Relaxed structures from a DFT study of these cases:
- a single Ir adatom on bare InP(110)
- a 2-atom Ir cluster on bare InP(110)
- a 3-atom Ir cluster on bare InP(110)

They can include metastable forms and reference structures, such as a clean host or a free molecule. Learned potentials proposed many of the starting structures, and made any amorphous part.

A slab (In30IrP30, net moment 1 μB), relaxed in r2SCAN+rVV10 with the first 24 atoms held:
61
Lattice="12.4857 0 0 0 11.7716 0 0 0 27.3" pbc="T T F"
P 2.081 1.657 2.001
P 6.243 1.657 2.001
P 10.405 1.657 2.001
P 2.081 7.543 2.001
P 6.243 7.543 2.001
P 10.405 7.543 2.001
In 0 0.414 2.651
In 4.162 0.414 2.651
In 8.324 0.414 2.651
In 0 6.3 2.651
In 4.162 6.3 2.651
In 8.324 6.3 2.651
In 2.081 2.927 4.232
In 6.243 2.927 4.232
In 10.405 2.927 4.232
In 2.081 8.813 4.232
In 6.243 8.813 4.232
In 10.405 8.813 4.232
P 0 4.406 4.312
P 4.162 4.406 4.312
P 8.324 4.406 4.312
P 0 10.292 4.312
P 4.162 10.292 4.312
P 8.324 10.292 4.312
In 8.283 0.087 6.338
P 10.391 7.303 6.318
In 4.162 0.023 6.394
In 12.466 0.035 6.415
P 2.076 1.518 6.404
P 10.397 1.542 6.418
P 6.22 1.57 6.405
In 4.186 5.837 6.412
In 8.279 5.842 6.412
In 0.051 5.864 6.418
P 2.133 7.343 6.357
P 6.239 7.38 6.389
In 10.145 8.894 8.222
P 0.208 10.116 8.373
P 8.187 10.409 8.415
P 4.161 4.362 8.503
P 0.029 4.453 8.526
In 2.27 8.684 8.537
In 6.221 8.807 8.533
P 4.2 10.322 8.47
In 2.039 2.876 8.618
In 6.275 2.95 8.605
In 10.443 2.951 8.603
P 8.367 4.464 8.556
In 4.101 0.413 10.18
In 8.319 0.454 10.181
In 4.317 6.231 10.183
In 0.183 6.347 10.227
In 8.448 6.449 10.152
Ir 11.711 9.236 10.19
In 12.342 0.124 10.378
P 1.956 1.541 10.79
P 6.203 1.65 10.81
P 10.394 1.681 10.808
P 2.292 7.538 10.835
P 6.328 7.603 10.794
P 10.599 7.466 11.082

A slab (In30IrP30, net moment 1 μB), relaxed in r2SCAN+rVV10 with the first 24 atoms held:
61
Lattice="12.4857 0 0 0 11.7716 0 0 0 27.3" pbc="T T F"
P 2.081 1.657 2.001
P 6.243 1.657 2.001
P 10.405 1.657 2.001
P 2.081 7.543 2.001
P 6.243 7.543 2.001
P 10.405 7.543 2.001
In 0 0.414 2.651
In 4.162 0.414 2.651
In 8.324 0.414 2.651
In 0 6.3 2.651
In 4.162 6.3 2.651
In 8.324 6.3 2.651
In 2.081 2.927 4.232
In 6.243 2.927 4.232
In 10.405 2.927 4.232
In 2.081 8.813 4.232
In 6.243 8.813 4.232
In 10.405 8.813 4.232
P 0 4.406 4.312
P 4.162 4.406 4.312
P 8.324 4.406 4.312
P 0 10.292 4.312
P 4.162 10.292 4.312
P 8.324 10.292 4.312
P 2.056 7.341 6.334
P 6.269 7.341 6.335
In 4.164 0.008 6.403
In 8.341 0.018 6.393
In 12.472 0.017 6.393
P 2.07 1.502 6.39
P 6.257 1.502 6.39
P 10.407 1.548 6.43
In 4.162 5.893 6.406
In 8.368 5.871 6.4
In 12.442 5.871 6.4
P 10.405 7.422 6.401
P 4.162 4.321 8.397
In 6.308 8.749 8.436
In 2.017 8.75 8.434
In 2.031 2.926 8.539
In 6.291 2.926 8.539
P 0.007 4.485 8.534
P 8.316 4.484 8.533
P 0.015 10.305 8.488
P 8.309 10.306 8.489
In 10.404 2.994 8.611
In 10.405 8.849 8.565
P 4.161 10.551 8.647
Ir 4.162 8.694 9.908
In 0.113 6.48 10.142
In 8.212 6.479 10.141
In 0.027 0.434 10.16
In 8.294 0.435 10.161
In 4.16 0.657 10.295
In 4.161 5.912 10.309
P 10.404 1.642 10.79
P 10.405 7.61 10.795
P 2.006 1.81 10.856
P 6.314 1.81 10.856
P 2.331 7.523 11.008
P 5.994 7.524 11.005

A slab (In30IrP30, net moment 1 μB), relaxed in r2SCAN+rVV10 with the first 24 atoms held:
61
Lattice="12.4857 0 0 0 11.7716 0 0 0 27.3" pbc="T T F"
P 2.081 1.657 2.001
P 6.243 1.657 2.001
P 10.405 1.657 2.001
P 2.081 7.543 2.001
P 6.243 7.543 2.001
P 10.405 7.543 2.001
In 0 0.414 2.651
In 4.162 0.414 2.651
In 8.324 0.414 2.651
In 0 6.3 2.651
In 4.162 6.3 2.651
In 8.324 6.3 2.651
In 2.081 2.927 4.232
In 6.243 2.927 4.232
In 10.405 2.927 4.232
In 2.081 8.813 4.232
In 6.243 8.813 4.232
In 10.405 8.813 4.232
P 0 4.406 4.312
P 4.162 4.406 4.312
P 8.324 4.406 4.312
P 0 10.292 4.312
P 4.162 10.292 4.312
P 8.324 10.292 4.312
P 6.223 1.342 6.244
P 10.405 1.425 6.346
In 8.363 5.999 6.317
P 2.061 1.482 6.397
In 4.184 5.929 6.424
In 0.011 5.953 6.378
P 2.102 7.444 6.426
P 6.253 7.437 6.41
P 10.422 7.487 6.434
In 4.095 11.692 6.445
In 12.482 11.724 6.417
In 8.335 11.673 6.456
In 6.384 2.918 8.147
P 8.487 4.33 8.186
In 10.54 2.894 8.425
P 0.079 4.428 8.419
In 2.159 2.936 8.531
P 4.266 4.4 8.472
P 12.399 10.281 8.546
In 2.046 8.848 8.614
P 4.157 10.334 8.633
In 6.169 8.682 8.688
In 10.249 8.843 8.668
P 8.168 10.38 8.68
In 12.446 0.454 10.149
In 4.141 0.665 10.109
In 8.219 0.765 10.139
In 12.276 6.255 10.121
In 8.291 5.835 10.213
Ir 5.827 4.645 10.253
In 3.651 6.046 10.512
P 6.117 2.204 10.652
P 6.049 7.027 10.702
P 1.999 1.757 10.811
P 10.415 1.817 10.752
P 10.172 7.392 10.807
P 1.792 7.587 10.86

A slab (In30IrP30, net moment 1 μB), relaxed in PBEsol with the first 24 atoms held:
61
Lattice="12.4857 0 0 0 11.7716 0 0 0 27.3" pbc="T T F"
P 2.081 1.657 2.001
P 6.243 1.657 2.001
P 10.405 1.657 2.001
P 2.081 7.543 2.001
P 6.243 7.543 2.001
P 10.405 7.543 2.001
In 0 0.414 2.651
In 4.162 0.414 2.651
In 8.324 0.414 2.651
In 0 6.3 2.651
In 4.162 6.3 2.651
In 8.324 6.3 2.651
In 2.081 2.927 4.232
In 6.243 2.927 4.232
In 10.405 2.927 4.232
In 2.081 8.813 4.232
In 6.243 8.813 4.232
In 10.405 8.813 4.232
P 0 4.406 4.312
P 4.162 4.406 4.312
P 8.324 4.406 4.312
P 0 10.292 4.312
P 4.162 10.292 4.312
P 8.324 10.292 4.312
P 2.053 7.339 6.326
P 6.27 7.339 6.326
In 4.162 0.01 6.398
In 8.341 0.028 6.381
In 12.468 0.028 6.381
P 2.07 1.502 6.383
P 6.254 1.502 6.383
P 10.405 1.556 6.425
In 4.162 5.9 6.395
In 8.37 5.877 6.393
In 12.439 5.877 6.393
P 10.405 7.425 6.395
P 4.162 4.308 8.37
In 6.32 8.75 8.421
In 2.005 8.751 8.42
In 2.026 2.929 8.521
In 6.298 2.929 8.521
P 0.009 4.492 8.525
P 8.315 4.492 8.525
In 10.405 8.857 8.549
P 0.013 10.313 8.469
P 8.311 10.313 8.469
In 10.405 3.007 8.596
P 4.162 10.55 8.644
Ir 4.162 8.686 9.892
In 0.027 0.454 10.121
In 8.297 0.453 10.121
In 0.126 6.516 10.099
In 8.2 6.515 10.099
In 4.162 0.678 10.265
In 4.162 5.898 10.273
P 10.405 1.654 10.77
P 2.005 1.822 10.836
P 6.319 1.822 10.836
P 10.405 7.622 10.773
P 2.367 7.543 10.984
P 5.958 7.543 10.983

A slab (In30IrP30, net moment 1 μB), relaxed in rev-vdW-DF2 with the first 24 atoms held:
61
Lattice="12.4857 0 0 0 11.7716 0 0 0 27.3" pbc="T T F"
P 2.081 1.657 2.001
P 6.243 1.657 2.001
P 10.405 1.657 2.001
P 2.081 7.543 2.001
P 6.243 7.543 2.001
P 10.405 7.543 2.001
In 0 0.414 2.651
In 4.162 0.414 2.651
In 8.324 0.414 2.651
In 0 6.3 2.651
In 4.162 6.3 2.651
In 8.324 6.3 2.651
In 2.081 2.927 4.232
In 6.243 2.927 4.232
In 10.405 2.927 4.232
In 2.081 8.813 4.232
In 6.243 8.813 4.232
In 10.405 8.813 4.232
P 0 4.406 4.312
P 4.162 4.406 4.312
P 8.324 4.406 4.312
P 0 10.292 4.312
P 4.162 10.292 4.312
P 8.324 10.292 4.312
In 8.339 0.018 6.42
In 12.469 0.018 6.42
P 2.072 1.512 6.422
P 6.251 1.512 6.422
In 8.369 5.86 6.434
In 12.44 5.86 6.434
P 2.059 7.343 6.356
P 6.265 7.343 6.356
P 10.405 7.428 6.429
In 4.162 11.769 6.436
P 10.404 1.562 6.46
In 4.162 5.873 6.452
P 4.162 4.341 8.495
In 2.026 8.75 8.474
In 6.298 8.749 8.475
P 0.014 10.311 8.537
P 8.309 10.311 8.537
In 2.038 2.913 8.603
In 6.287 2.913 8.603
P 0.011 4.489 8.592
P 8.314 4.489 8.592
In 10.405 8.831 8.626
In 10.405 2.983 8.678
P 4.162 10.559 8.725
Ir 4.162 8.676 10.009
In 0.135 6.495 10.239
In 8.19 6.494 10.24
In 0.029 0.422 10.264
In 8.296 0.421 10.263
In 4.163 0.66 10.415
In 4.162 5.82 10.548
P 10.405 1.663 10.905
P 10.405 7.644 10.902
P 2 1.838 10.968
P 6.325 1.838 10.968
P 2.385 7.568 11.149
P 5.94 7.568 11.148

A slab (In30Ir2P30), relaxed in r2SCAN+rVV10 with the first 24 atoms held:
62
Lattice="12.4857 0 0 0 11.7716 0 0 0 27.3" pbc="T T F"
P 2.081 1.657 2.001
P 6.243 1.657 2.001
P 10.405 1.657 2.001
P 2.081 7.543 2.001
P 6.243 7.543 2.001
P 10.405 7.543 2.001
In 0 0.414 2.651
In 4.162 0.414 2.651
In 8.324 0.414 2.651
In 0 6.3 2.651
In 4.162 6.3 2.651
In 8.324 6.3 2.651
In 2.081 2.927 4.232
In 6.243 2.927 4.232
In 10.405 2.927 4.232
In 2.081 8.813 4.232
In 6.243 8.813 4.232
In 10.405 8.813 4.232
P 0 4.406 4.312
P 4.162 4.406 4.312
P 8.324 4.406 4.312
P 0 10.292 4.312
P 4.162 10.292 4.312
P 8.324 10.292 4.312
P 6.191 7.332 6.314
In 8.351 0.078 6.364
P 2.092 1.526 6.406
P 6.239 1.498 6.382
P 10.443 1.519 6.393
In 4.109 5.837 6.419
In 0.007 5.865 6.411
In 8.329 5.934 6.351
P 2.072 7.4 6.422
P 10.431 7.384 6.373
In 0.031 11.761 6.427
In 4.15 11.763 6.432
In 6.183 8.83 8.344
P 8.362 10.174 8.298
P 8.291 4.457 8.414
P 4.19 4.357 8.52
P 12.43 4.384 8.507
In 10.533 8.815 8.507
In 6.282 2.822 8.587
In 2.04 2.909 8.601
In 10.325 2.87 8.594
In 2.099 8.883 8.564
P 0.04 10.387 8.565
P 4.166 10.385 8.591
In 0.034 6.303 10.127
In 4.117 6.304 10.107
In 8.458 6.32 10.078
P 8.293 11.174 10.223
In 12.221 0.565 10.319
In 4.216 0.701 10.317
Ir 6.851 1.079 10.536
Ir 9.628 1.146 10.494
P 6.28 7.556 10.613
P 1.97 1.699 10.836
P 2.097 7.572 10.804
P 10.467 7.6 10.79
P 8.22 2.704 11.077
In 5.569 10.044 11.648

A slab (In30Ir2P30), relaxed in r2SCAN+rVV10 with the first 24 atoms held:
62
Lattice="12.4857 0 0 0 11.7716 0 0 0 27.3" pbc="T T F"
P 2.081 1.657 2.001
P 6.243 1.657 2.001
P 10.405 1.657 2.001
P 2.081 7.543 2.001
P 6.243 7.543 2.001
P 10.405 7.543 2.001
In 0 0.414 2.651
In 4.162 0.414 2.651
In 8.324 0.414 2.651
In 0 6.3 2.651
In 4.162 6.3 2.651
In 8.324 6.3 2.651
In 2.081 2.927 4.232
In 6.243 2.927 4.232
In 10.405 2.927 4.232
In 2.081 8.813 4.232
In 6.243 8.813 4.232
In 10.405 8.813 4.232
P 0 4.406 4.312
P 4.162 4.406 4.312
P 8.324 4.406 4.312
P 0 10.292 4.312
P 4.162 10.292 4.312
P 8.324 10.292 4.312
In 8.336 0.017 6.411
P 2.051 1.433 6.361
P 6.236 1.506 6.411
P 10.421 1.552 6.435
In 0.008 5.936 6.362
In 4.153 5.917 6.362
In 8.34 5.868 6.408
P 2.092 7.41 6.354
P 6.261 7.376 6.397
P 10.391 7.389 6.377
In 4.175 11.738 6.421
In 12.431 11.735 6.409
P 4.116 4.325 8.346
P 8.359 4.36 8.492
In 6.266 8.817 8.53
P 4.127 10.209 8.489
P 12.458 10.209 8.454
P 8.364 10.276 8.48
In 2.082 2.63 8.577
In 6.244 2.886 8.604
In 10.529 2.959 8.635
P 0.096 4.649 8.551
In 2.031 8.678 8.597
In 10.414 8.676 8.614
Ir 2.218 5.161 9.519
In 8.347 0.408 10.13
In 4.219 0.308 10.163
In 12.437 0.259 10.157
Ir 12.188 6.147 10.176
In 8.376 6.222 10.183
In 4.481 6.122 10.291
P 1.664 7.1 10.638
P 2.063 1.441 10.85
P 6.251 1.618 10.833
P 10.445 1.625 10.833
P 6.346 7.588 10.829
P 10.439 7.425 10.851
In 0.766 4.21 11.936

A slab (In30Ir2P30), relaxed in PBEsol with the first 24 atoms held:
62
Lattice="12.4857 0 0 0 11.7716 0 0 0 27.3" pbc="T T F"
P 2.081 1.657 2.001
P 6.243 1.657 2.001
P 10.405 1.657 2.001
P 2.081 7.543 2.001
P 6.243 7.543 2.001
P 10.405 7.543 2.001
In 0 0.414 2.651
In 4.162 0.414 2.651
In 8.324 0.414 2.651
In 0 6.3 2.651
In 4.162 6.3 2.651
In 8.324 6.3 2.651
In 2.081 2.927 4.232
In 6.243 2.927 4.232
In 10.405 2.927 4.232
In 2.081 8.813 4.232
In 6.243 8.813 4.232
In 10.405 8.813 4.232
P 0 4.406 4.312
P 4.162 4.406 4.312
P 8.324 4.406 4.312
P 0 10.292 4.312
P 4.162 10.292 4.312
P 8.324 10.292 4.312
P 2.053 1.417 6.344
In 4.156 5.938 6.344
In 0.009 5.969 6.328
In 8.333 0.02 6.406
P 6.232 1.504 6.404
P 10.423 1.542 6.422
In 8.338 5.878 6.396
P 2.095 7.426 6.359
P 6.266 7.389 6.395
P 10.385 7.4 6.373
In 4.178 11.732 6.42
In 12.432 11.725 6.411
P 4.1 4.33 8.312
P 8.353 4.35 8.462
P 0.094 4.666 8.499
In 6.271 8.839 8.524
P 4.117 10.204 8.488
P 12.473 10.191 8.454
P 8.378 10.285 8.48
In 2.073 2.601 8.557
In 6.231 2.889 8.586
In 10.536 2.964 8.599
In 2.036 8.638 8.638
In 10.418 8.671 8.616
Ir 2.189 5.128 9.458
In 4.225 0.328 10.131
In 12.447 0.266 10.125
In 8.354 0.448 10.097
In 8.353 6.221 10.135
In 4.457 6.143 10.211
Ir 12.168 6.128 10.155
P 1.664 7.015 10.665
P 2.06 1.46 10.85
P 6.253 1.639 10.82
P 10.471 1.654 10.813
P 10.427 7.396 10.837
P 6.329 7.584 10.804
In 0.451 4.006 11.77

A slab (In30Ir2P30), relaxed in rev-vdW-DF2 with the first 24 atoms held:
62
Lattice="12.4857 0 0 0 11.7716 0 0 0 27.3" pbc="T T F"
P 2.081 1.657 2.001
P 6.243 1.657 2.001
P 10.405 1.657 2.001
P 2.081 7.543 2.001
P 6.243 7.543 2.001
P 10.405 7.543 2.001
In 0 0.414 2.651
In 4.162 0.414 2.651
In 8.324 0.414 2.651
In 0 6.3 2.651
In 4.162 6.3 2.651
In 8.324 6.3 2.651
In 2.081 2.927 4.232
In 6.243 2.927 4.232
In 10.405 2.927 4.232
In 2.081 8.813 4.232
In 6.243 8.813 4.232
In 10.405 8.813 4.232
P 0 4.406 4.312
P 4.162 4.406 4.312
P 8.324 4.406 4.312
P 0 10.292 4.312
P 4.162 10.292 4.312
P 8.324 10.292 4.312
In 8.331 0.013 6.442
P 2.05 1.44 6.394
P 6.232 1.517 6.442
In 0.013 5.932 6.389
In 4.151 5.919 6.386
In 8.341 5.861 6.437
P 2.092 7.428 6.39
P 6.265 7.386 6.426
P 10.391 7.398 6.408
In 12.435 11.721 6.442
P 10.423 1.552 6.458
In 4.174 11.728 6.456
P 4.096 4.327 8.385
P 8.361 4.353 8.539
P 4.125 10.207 8.549
P 12.473 10.195 8.506
P 8.372 10.284 8.539
P 0.101 4.652 8.605
In 6.27 8.805 8.595
In 2.075 2.591 8.657
In 6.232 2.874 8.669
In 10.538 2.933 8.686
In 2.042 8.629 8.698
In 10.417 8.659 8.678
Ir 2.213 5.148 9.593
In 8.344 0.408 10.235
In 12.444 0.224 10.258
In 4.224 0.291 10.27
Ir 12.163 6.138 10.267
In 8.386 6.197 10.28
In 4.49 6.099 10.402
P 1.657 7.055 10.78
P 10.461 1.642 10.941
P 6.357 7.604 10.933
P 2.061 1.45 10.977
P 6.247 1.65 10.951
P 10.442 7.452 10.967
In 0.437 4.127 12.072

A slab (In30Ir3P30, net moment 1 μB), relaxed in r2SCAN+rVV10 with the first 24 atoms held:
63
Lattice="12.4857 0 0 0 11.7716 0 0 0 27.3" pbc="T T F"
P 2.081 1.657 2.001
P 6.243 1.657 2.001
P 10.405 1.657 2.001
P 2.081 7.543 2.001
P 6.243 7.543 2.001
P 10.405 7.543 2.001
In 0 0.414 2.651
In 4.162 0.414 2.651
In 8.324 0.414 2.651
In 0 6.3 2.651
In 4.162 6.3 2.651
In 8.324 6.3 2.651
In 2.081 2.927 4.232
In 6.243 2.927 4.232
In 10.405 2.927 4.232
In 2.081 8.813 4.232
In 6.243 8.813 4.232
In 10.405 8.813 4.232
P 0 4.406 4.312
P 4.162 4.406 4.312
P 8.324 4.406 4.312
P 0 10.292 4.312
P 4.162 10.292 4.312
P 8.324 10.292 4.312
P 2.107 1.451 6.33
In 12.48 5.965 6.338
P 6.245 7.368 6.302
P 6.257 1.462 6.361
P 10.385 1.5 6.437
In 4.135 5.909 6.412
In 8.313 5.88 6.422
P 2.076 7.428 6.416
P 10.393 7.419 6.408
In 0.004 11.72 6.45
In 4.198 11.726 6.409
In 8.346 11.715 6.434
P 12.295 4.427 8.335
In 1.793 2.857 8.372
P 4.281 10.208 8.436
In 6.211 2.872 8.488
In 10.177 3.036 8.547
In 6.32 8.596 8.534
P 8.417 10.161 8.511
P 8.093 4.621 8.62
In 10.631 8.837 8.557
P 0.28 10.266 8.576
P 4.543 4.967 8.802
In 2.324 8.523 8.81
Ir 6.283 6.162 9.954
In 4.318 0.298 10.078
In 8.529 0.316 10.107
In 0.093 0.553 10.057
Ir 3.507 6.543 10.138
Ir 3.261 3.792 10.323
In 0.045 5.866 10.406
In 8.688 6.675 10.586
P 6.411 1.537 10.707
P 2.33 1.664 10.788
P 10.475 1.729 10.772
P 10.887 7.712 10.867
P 5.157 7.797 10.972
P 2.196 5.37 11.553
In 5.701 4.111 11.793

A slab (In30Ir3P30, net moment 1 μB), relaxed in r2SCAN+rVV10 with the first 24 atoms held:
63
Lattice="12.4857 0 0 0 11.7716 0 0 0 27.3" pbc="T T F"
P 2.081 1.657 2.001
P 6.243 1.657 2.001
P 10.405 1.657 2.001
P 2.081 7.543 2.001
P 6.243 7.543 2.001
P 10.405 7.543 2.001
In 0 0.414 2.651
In 4.162 0.414 2.651
In 8.324 0.414 2.651
In 0 6.3 2.651
In 4.162 6.3 2.651
In 8.324 6.3 2.651
In 2.081 2.927 4.232
In 6.243 2.927 4.232
In 10.405 2.927 4.232
In 2.081 8.813 4.232
In 6.243 8.813 4.232
In 10.405 8.813 4.232
P 0 4.406 4.312
P 4.162 4.406 4.312
P 8.324 4.406 4.312
P 0 10.292 4.312
P 4.162 10.292 4.312
P 8.324 10.292 4.312
P 10.39 1.433 6.317
P 2.092 1.504 6.405
P 6.269 1.482 6.423
In 4.133 5.933 6.372
In 8.308 5.939 6.353
In 12.451 5.91 6.4
P 2.06 7.41 6.361
P 6.234 7.414 6.395
P 10.39 7.41 6.405
In 0.019 11.768 6.394
In 4.201 11.757 6.41
In 8.334 11.644 6.482
In 10.07 2.827 8.355
P 8.126 4.433 8.378
P 0.029 10.296 8.433
P 4.038 4.531 8.488
In 2.133 8.837 8.506
P 4.305 10.205 8.462
In 2.15 2.793 8.612
In 6.089 2.935 8.572
In 6.449 8.778 8.575
P 8.622 10.152 8.599
P 0.187 4.705 8.694
In 10.768 8.392 8.82
Ir 2.196 5.487 9.768
In 8.39 0.458 10.037
In 0.11 0.324 10.147
In 4.357 0.277 10.142
Ir 12.08 6.415 10.051
Ir 11.436 3.695 10.389
In 8.451 5.913 10.437
In 4.507 6.32 10.535
P 1.491 7.525 10.602
P 2.243 1.46 10.809
P 6.323 1.666 10.806
P 10.555 1.608 10.862
P 6.575 7.6 10.87
P 10.664 5.48 11.565
In 1.345 4.022 11.983

A slab (In30Ir3P30, net moment 1 μB), relaxed in PBEsol with the first 24 atoms held:
63
Lattice="12.4857 0 0 0 11.7716 0 0 0 27.3" pbc="T T F"
P 2.081 1.657 2.001
P 6.243 1.657 2.001
P 10.405 1.657 2.001
P 2.081 7.543 2.001
P 6.243 7.543 2.001
P 10.405 7.543 2.001
In 0 0.414 2.651
In 4.162 0.414 2.651
In 8.324 0.414 2.651
In 0 6.3 2.651
In 4.162 6.3 2.651
In 8.324 6.3 2.651
In 2.081 2.927 4.232
In 6.243 2.927 4.232
In 10.405 2.927 4.232
In 2.081 8.813 4.232
In 6.243 8.813 4.232
In 10.405 8.813 4.232
P 0 4.406 4.312
P 4.162 4.406 4.312
P 8.324 4.406 4.312
P 0 10.292 4.312
P 4.162 10.292 4.312
P 8.324 10.292 4.312
P 2.101 1.449 6.319
P 6.255 1.434 6.331
In 12.478 5.968 6.331
P 6.253 7.374 6.293
P 10.382 1.528 6.448
In 4.148 5.921 6.392
In 8.315 5.883 6.414
P 2.079 7.425 6.413
P 10.395 7.422 6.406
In 4.187 11.722 6.408
In 8.362 11.725 6.42
In 12.481 11.733 6.443
In 1.77 2.869 8.349
P 12.266 4.433 8.329
In 6.204 2.826 8.45
P 4.286 10.209 8.443
In 6.336 8.611 8.509
In 10.651 8.854 8.542
P 8.434 10.163 8.485
In 10.132 3.071 8.565
P 8.014 4.646 8.616
P 0.305 10.27 8.562
P 4.604 4.975 8.763
In 2.344 8.512 8.796
Ir 6.339 6.154 9.908
In 0.099 0.594 9.996
In 4.316 0.331 10.053
In 8.543 0.319 10.071
Ir 3.581 6.552 10.103
Ir 3.296 3.802 10.267
In 0.076 5.904 10.367
In 8.723 6.736 10.564
P 6.428 1.54 10.693
P 2.342 1.711 10.766
P 10.476 1.735 10.761
P 5.219 7.822 10.931
P 10.926 7.75 10.858
P 2.24 5.388 11.492
In 5.727 4.103 11.687

A slab (In30Ir3P30, net moment 1 μB), relaxed in rev-vdW-DF2 with the first 24 atoms held:
63
Lattice="12.4857 0 0 0 11.7716 0 0 0 27.3" pbc="T T F"
P 2.081 1.657 2.001
P 6.243 1.657 2.001
P 10.405 1.657 2.001
P 2.081 7.543 2.001
P 6.243 7.543 2.001
P 10.405 7.543 2.001
In 0 0.414 2.651
In 4.162 0.414 2.651
In 8.324 0.414 2.651
In 0 6.3 2.651
In 4.162 6.3 2.651
In 8.324 6.3 2.651
In 2.081 2.927 4.232
In 6.243 2.927 4.232
In 10.405 2.927 4.232
In 2.081 8.813 4.232
In 6.243 8.813 4.232
In 10.405 8.813 4.232
P 0 4.406 4.312
P 4.162 4.406 4.312
P 8.324 4.406 4.312
P 0 10.292 4.312
P 4.162 10.292 4.312
P 8.324 10.292 4.312
P 6.248 7.371 6.323
P 2.111 1.467 6.36
P 6.254 1.456 6.379
In 4.135 5.902 6.436
In 12.483 5.955 6.37
P 10.388 7.416 6.435
In 4.194 11.714 6.441
P 10.381 1.534 6.483
In 8.306 5.853 6.464
P 2.076 7.44 6.456
In -0.001 11.732 6.477
In 8.355 11.718 6.458
In 1.801 2.856 8.439
P 12.291 4.443 8.41
P 4.274 10.192 8.484
P 8.431 10.165 8.549
In 6.187 2.811 8.558
In 10.147 3.057 8.64
In 6.332 8.595 8.571
In 10.646 8.831 8.601
P 0.296 10.277 8.62
P 8.018 4.638 8.703
P 4.583 4.992 8.863
In 2.317 8.497 8.89
Ir 6.336 6.163 10.02
In 0.087 0.564 10.142
In 4.319 0.263 10.182
In 8.537 0.287 10.216
Ir 3.571 6.56 10.249
Ir 3.311 3.794 10.395
In 0.047 5.863 10.525
In 8.717 6.758 10.743
P 6.417 1.523 10.829
P 2.347 1.685 10.898
P 10.467 1.755 10.894
P 10.943 7.797 10.974
P 5.226 7.83 11.084
P 2.244 5.371 11.652
In 5.743 4.123 11.95
